Relaxed structures: Si0.28125Ge0.71875/Si on Si0.71875Ge0.28125(001)

Each layer is strained to the substrate's lattice, and an alloy is one quasirandom cell.

Bulk Si0.28125Ge0.71875, strained in its (001) plane (23 Ge and 9 Si atoms), relaxed in r2SCAN+rVV10:
32
Lattice="7.7683 0 0 0 7.7683 0 0 0 11.2963" pbc="T T T"
Ge 0.009 3.907 0.683
Si 3.874 3.911 0.691
Si 0.005 7.745 0.734
Ge 3.881 7.741 0.74
Si 1.915 0.012 2.113
Ge 1.964 3.87 2.114
Ge 5.804 3.897 2.089
Si 5.854 7.756 2.092
Si 1.941 1.917 3.486
Ge 5.827 1.912 3.489
Ge 1.916 5.853 3.521
Ge 5.854 5.858 3.525
Ge 0.029 1.934 4.907
Ge 3.854 1.925 4.907
Si 0.005 5.834 4.931
Ge 3.881 5.842 4.931
Ge 0.004 3.91 6.319
Ge 3.881 3.883 6.343
Ge 3.853 0 6.377
Ge 0.03 7.742 6.354
Ge 1.933 3.896 7.778
Ge 5.836 3.893 7.772
Si 1.941 7.756 7.778
Ge 5.826 7.76 7.772
Ge 1.938 1.911 9.167
Ge 5.83 1.938 9.189
Ge 5.826 5.831 9.241
Ge 1.942 5.858 9.218
Ge 0.004 1.903 10.618
Ge 3.879 1.957 10.618
Si 3.875 5.815 10.621
Si 0.009 5.861 10.622

A superlattice of the two layers (33 Ge and 63 Si atoms), relaxed in r2SCAN:
96
Lattice="7.7683 0 0 0 7.7683 0 0 0 33.0988" pbc="T T T"
Si 0.005 0.004 0.71
Ge 0.003 3.881 0.666
Si 3.881 3.887 0.676
Ge 3.88 7.766 0.721
Si 1.912 0.021 2.095
Ge 1.965 3.862 2.096
Ge 5.804 3.889 2.083
Si 5.856 7.765 2.074
Si 1.94 1.916 3.479
Ge 5.827 1.909 3.486
Ge 1.914 5.854 3.5
Ge 5.856 5.861 3.508
Ge 0.031 1.933 4.904
Ge 3.853 1.925 4.903
Si 0.005 5.836 4.919
Ge 3.881 5.841 4.918
Ge 0.005 3.913 6.314
Ge 3.88 3.885 6.339
Ge 0.032 7.739 6.351
Ge 3.852 7.765 6.373
Ge 1.933 3.897 7.779
Ge 5.836 3.894 7.773
Si 1.941 7.754 7.778
Ge 5.826 7.758 7.773
Ge 1.938 1.91 9.169
Ge 5.831 1.938 9.194
Ge 5.826 5.831 9.248
Ge 1.942 5.859 9.223
Ge 0.006 1.901 10.627
Ge 3.878 1.956 10.625
Si 3.874 5.815 10.63
Si 0.01 5.863 10.63
Ge 0.01 3.908 11.988
Si 3.872 3.912 11.995
Si 0.005 7.743 12.043
Ge 3.88 7.74 12.049
Si 1.914 0.011 13.426
Ge 1.964 3.871 13.425
Ge 5.803 3.898 13.391
Si 5.855 7.754 13.403
Si 1.941 1.916 14.797
Ge 5.826 1.917 14.792
Ge 1.914 5.853 14.841
Ge 5.855 5.851 14.837
Ge 0.026 1.939 16.22
Ge 3.857 1.927 16.221
Si 0 5.828 16.257
Ge 3.885 5.839 16.258
Si 3.88 0.006 17.641
Si 0.004 3.9 17.603
Si 3.88 3.876 17.615
Si 0.004 7.752 17.61
Si 5.829 3.88 18.947
Si 5.833 0.004 18.959
Si 1.939 3.886 18.956
Si 1.936 7.766 18.968
Si 1.938 1.944 20.307
Si 5.83 1.944 20.305
Si 1.941 5.824 20.31
Si 5.827 5.824 20.299
Si 3.884 1.943 21.65
Si 0 1.944 21.656
Si 3.886 5.825 21.651
Si 7.766 5.825 21.653
Si 3.885 0.001 22.998
Si 7.767 0 23
Si 3.885 3.884 22.999
Si 7.767 3.885 23.002
Si 1.943 0 24.346
Si 5.826 0 24.347
Si 1.942 3.885 24.346
Si 5.826 3.884 24.347
Si 1.942 1.943 25.694
Si 5.826 1.943 25.694
Si 1.942 5.826 25.693
Si 5.826 5.826 25.693
Si -0.001 1.943 27.041
Si 3.885 1.945 27.041
Si 0 5.826 27.04
Si 3.884 5.825 27.04
Si -0.001 0 28.387
Si 3.885 0 28.382
Si 0 3.885 28.389
Si 3.885 3.886 28.392
Si 1.946 0.002 29.728
Si 5.822 0 29.731
Si 1.94 3.883 29.738
Si 5.828 3.885 29.741
Si 1.945 1.937 31.082
Si 5.824 1.937 31.082
Si 1.943 5.833 31.077
Si 5.825 5.833 31.087
Si 0 1.912 32.416
Si 3.884 1.956 32.428
Si 3.879 5.812 32.427
Si 0.005 5.859 32.424
